Relaxed surfaces of Sr3Ca3RhPd2 (Pnma)

Miller indices refer to the conventional cell with roughly a = 7.9 Å, b = 14.0 Å, c = 9.4 Å. A slab's termination, or an adsorbate's site, needn't be the most stable one. Unless it was free, the lattice is the bulk crystal's, which may come from another functional.

A (101) slab (24 Ca, 16 Pd, 8 Rh and 24 Sr atoms), relaxed in r2SCAN:
72
Lattice="12.3634 0 0 0 13.8463 0 0 0 25.859" pbc="T T F"
Sr 0.756 10.385 7.596
Sr 0.813 1.31 7.651
Sr 0.813 5.613 7.651
Sr 6.019 3.462 7.96
Sr 6.123 8.127 7.993
Sr 6.123 12.643 7.993
Pd 2.913 8.078 8.222
Pd 2.913 12.691 8.222
Ca 9.464 1.282 8.277
Ca 9.464 5.641 8.277
Ca 9.35 10.385 8.293
Rh 2.979 3.462 8.435
Pd 11.093 8.083 9.226
Pd 11.093 12.686 9.226
Rh 11.08 3.462 9.271
Ca 3.875 1.156 9.661
Ca 3.875 5.767 9.661
Ca 3.903 10.385 9.673
Rh 6.895 10.385 10.001
Pd 6.846 1.167 10.13
Pd 6.846 5.756 10.13
Ca 1.39 3.462 10.599
Ca 1.412 8.127 10.589
Ca 1.412 12.643 10.589
Ca 8.469 8.111 10.821
Ca 8.469 12.659 10.821
Ca 8.545 3.462 10.858
Sr 11.215 1.201 11.608
Sr 11.215 5.722 11.608
Sr 11.245 10.385 11.591
Sr 4.786 3.462 12.17
Sr 4.791 8.134 12.215
Sr 4.791 12.635 12.215
Pd 2.392 1.13 12.317
Pd 2.392 5.794 12.317
Rh 2.402 10.385 12.266
Pd 9.972 8.053 13.542
Pd 9.972 12.717 13.542
Sr 7.573 1.211 13.644
Rh 9.962 3.462 13.593
Sr 7.573 5.712 13.644
Sr 7.577 10.385 13.689
Sr 1.119 3.462 14.268
Sr 1.148 8.124 14.251
Sr 1.148 12.645 14.251
Ca 3.895 1.188 15.038
Ca 3.895 5.735 15.038
Ca 3.819 10.385 15.001
Ca 10.951 1.203 15.27
Ca 10.951 5.72 15.27
Ca 10.973 10.385 15.26
Pd 5.518 8.091 15.729
Pd 5.518 12.679 15.729
Rh 5.469 3.462 15.858
Ca 8.461 3.462 16.186
Ca 8.488 8.079 16.198
Ca 8.488 12.691 16.198
Pd 1.27 1.16 16.633
Pd 1.27 5.763 16.633
Rh 1.283 10.385 16.588
Rh 9.384 10.385 17.424
Pd 9.451 1.155 17.637
Ca 3.013 3.462 17.566
Pd 9.451 5.768 17.637
Ca 2.899 8.205 17.582
Ca 2.899 12.564 17.582
Sr 6.24 1.204 17.866
Sr 6.24 5.72 17.866
Sr 6.344 10.385 17.899
Sr 11.551 8.233 18.208
Sr 11.551 12.536 18.208
Sr 11.607 3.462 18.263

A (001) slab (24 Ca, 16 Pd, 8 Rh and 24 Sr atoms), relaxed in r2SCAN:
72
Lattice="8.0569 0 0 0 13.8463 0 0 0 32.731" pbc="T T F"
Sr 0.388 8.185 7.577
Sr 0.388 12.585 7.577
Sr 0.244 3.462 7.655
Ca 4.987 10.385 8.515
Pd 2.069 1.155 8.647
Ca 5.131 1.236 8.612
Ca 5.131 5.687 8.612
Pd 2.069 5.769 8.647
Rh 2.059 10.385 8.801
Ca 2.905 8.089 10.135
Ca 2.905 12.68 10.135
Ca 2.928 3.462 10.166
Rh 5.879 3.462 10.346
Pd 5.856 8.078 10.393
Pd 5.856 12.692 10.393
Sr 0.069 1.187 10.912
Sr 0.069 5.736 10.912
Sr 0.069 10.385 10.892
Sr 4.21 1.207 12.41
Sr 4.21 5.716 12.41
Sr 4.186 10.385 12.423
Rh 1.833 3.462 12.983
Pd 1.812 8.074 12.977
Pd 1.812 12.696 12.977
Ca 6.891 3.462 13.358
Ca 6.81 8.125 13.436
Ca 6.81 12.644 13.436
Ca 1.147 1.198 14.595
Ca 1.147 5.725 14.595
Ca 1.09 10.385 14.672
Rh 6.175 10.385 15.132
Pd 6.177 1.163 15.15
Pd 6.177 5.76 15.15
Sr 3.787 3.462 15.625
Sr 3.798 8.129 15.665
Sr 3.798 12.64 15.665
Sr 7.815 3.462 17.106
Sr 7.826 8.129 17.066
Sr 7.826 12.64 17.066
Pd 2.149 1.163 17.581
Pd 2.149 5.76 17.581
Rh 2.146 10.385 17.599
Ca 5.175 1.198 18.136
Ca 5.175 5.725 18.136
Ca 5.118 10.385 18.059
Ca 2.782 8.125 19.295
Ca 2.782 12.644 19.295
Ca 2.862 3.462 19.373
Rh 5.862 3.462 19.748
Pd 5.841 8.074 19.754
Pd 5.841 12.696 19.754
Sr 0.182 1.207 20.321
Sr 0.182 5.716 20.321
Sr 0.157 10.385 20.308
Sr 4.097 1.187 21.819
Sr 4.097 5.736 21.819
Sr 4.097 10.385 21.839
Pd 1.828 8.078 22.338
Pd 1.828 12.692 22.338
Rh 1.85 3.462 22.385
Ca 6.956 3.462 22.565
Ca 6.933 8.089 22.596
Ca 6.933 12.68 22.596
Rh 6.087 10.385 23.93
Ca 1.103 1.236 24.119
Pd 6.097 1.155 24.084
Ca 1.103 5.687 24.119
Pd 6.097 5.769 24.084
Ca 0.958 10.385 24.216
Sr 4.272 3.462 25.076
Sr 4.416 8.185 25.154
Sr 4.416 12.585 25.154

A (010) slab (12 Ca, 8 Pd, 4 Rh and 12 Sr atoms), relaxed in r2SCAN:
36
Lattice="8.0569 0 0 0 9.3777 0 0 0 26.9257" pbc="T T F"
Ca 0.964 5.504 7.536
Ca 4.993 8.562 7.536
Sr 0.274 1.49 7.782
Sr 4.302 3.199 7.782
Pd 6.117 5.852 8.08
Pd 2.088 8.214 8.08
Rh 5.865 1.077 9.768
Rh 1.836 3.612 9.768
Ca 2.955 0.705 10.017
Ca 6.984 3.984 10.017
Sr 3.703 6.28 10.036
Sr 7.732 7.787 10.036
Sr 0.207 1.608 12.262
Sr 4.236 3.081 12.262
Ca 1.171 5.25 12.264
Pd 6.207 5.817 12.33
Pd 2.179 8.249 12.33
Ca 5.199 8.817 12.264
Pd 5.878 1.128 14.596
Pd 1.85 3.56 14.596
Ca 2.857 0.561 14.661
Ca 6.886 4.128 14.661
Sr 3.821 6.297 14.664
Sr 7.85 7.77 14.664
Sr 0.325 1.591 16.89
Sr 4.354 3.098 16.89
Ca 1.073 5.394 16.909
Ca 5.102 8.673 16.909
Rh 6.221 5.765 17.158
Rh 2.192 8.301 17.158
Pd 5.969 1.163 18.846
Pd 1.94 3.526 18.846
Sr 3.754 6.179 19.144
Sr 7.783 7.888 19.144
Ca 3.064 0.815 19.39
Ca 7.092 3.873 19.39

A (100) slab (24 Ca, 16 Pd, 8 Rh and 24 Sr atoms), relaxed in r2SCAN:
72
Lattice="9.3777 0 0 0 13.8463 0 0 0 31.136" pbc="T T F"
Sr 2.31 3.462 7.683
Sr 1.934 8.202 7.843
Sr 1.934 12.567 7.843
Ca 5.989 3.462 8.45
Ca 5.533 8.243 8.501
Ca 5.533 12.526 8.501
Pd 3.567 1.117 9.312
Pd 3.567 5.806 9.312
Rh 3.563 10.385 9.383
Pd 8.196 8.086 9.954
Pd 8.196 12.684 9.954
Ca 0.421 1.277 10.139
Ca 0.421 5.646 10.139
Rh 8.037 3.462 10.207
Ca 0.551 10.385 10.404
Sr 6.282 1.175 11.358
Sr 6.282 5.748 11.358
Sr 6.285 10.385 11.377
Sr 3.139 3.462 11.583
Sr 3.063 8.069 11.608
Sr 3.063 12.701 11.608
Ca 8.776 3.462 12.821
Ca 8.839 8.063 12.757
Ca 8.839 12.706 12.757
Pd 1.197 1.174 13.398
Pd 1.197 5.749 13.398
Rh 1.083 10.385 13.434
Rh 5.832 3.462 13.797
Pd 5.826 8.068 13.753
Pd 5.826 12.701 13.753
Ca 4.106 1.24 14.389
Ca 4.106 5.684 14.389
Ca 3.997 10.385 14.357
Sr 7.772 10.385 15.327
Sr 7.727 1.19 15.426
Sr 7.727 5.733 15.426
Sr 1.65 8.113 15.71
Sr 1.65 12.656 15.71
Sr 1.606 3.462 15.809
Ca 5.272 8.163 16.747
Ca 5.272 12.607 16.747
Ca 5.381 3.462 16.779
Rh 3.546 10.385 17.339
Pd 3.552 1.145 17.383
Pd 3.552 5.778 17.383
Rh 8.295 3.462 17.702
Pd 8.181 8.097 17.738
Pd 8.181 12.672 17.738
Ca 0.602 10.385 18.315
Ca 0.539 1.14 18.379
Ca 0.539 5.783 18.379
Sr 6.314 1.145 19.528
Sr 6.314 5.778 19.528
Sr 6.239 10.385 19.553
Sr 3.093 3.462 19.759
Sr 3.096 8.098 19.778
Sr 3.096 12.671 19.778
Ca 8.827 3.462 20.732
Rh 1.34 10.385 20.929
Ca 8.957 8.2 20.997
Ca 8.957 12.569 20.997
Pd 1.181 1.162 21.182
Pd 1.181 5.761 21.182
Rh 5.815 3.462 21.753
Pd 5.811 8.04 21.824
Pd 5.811 12.729 21.824
Ca 3.844 1.32 22.635
Ca 3.844 5.603 22.635
Ca 3.388 10.385 22.686
Sr 7.443 1.279 23.293
Sr 7.443 5.644 23.293
Sr 7.068 10.385 23.453
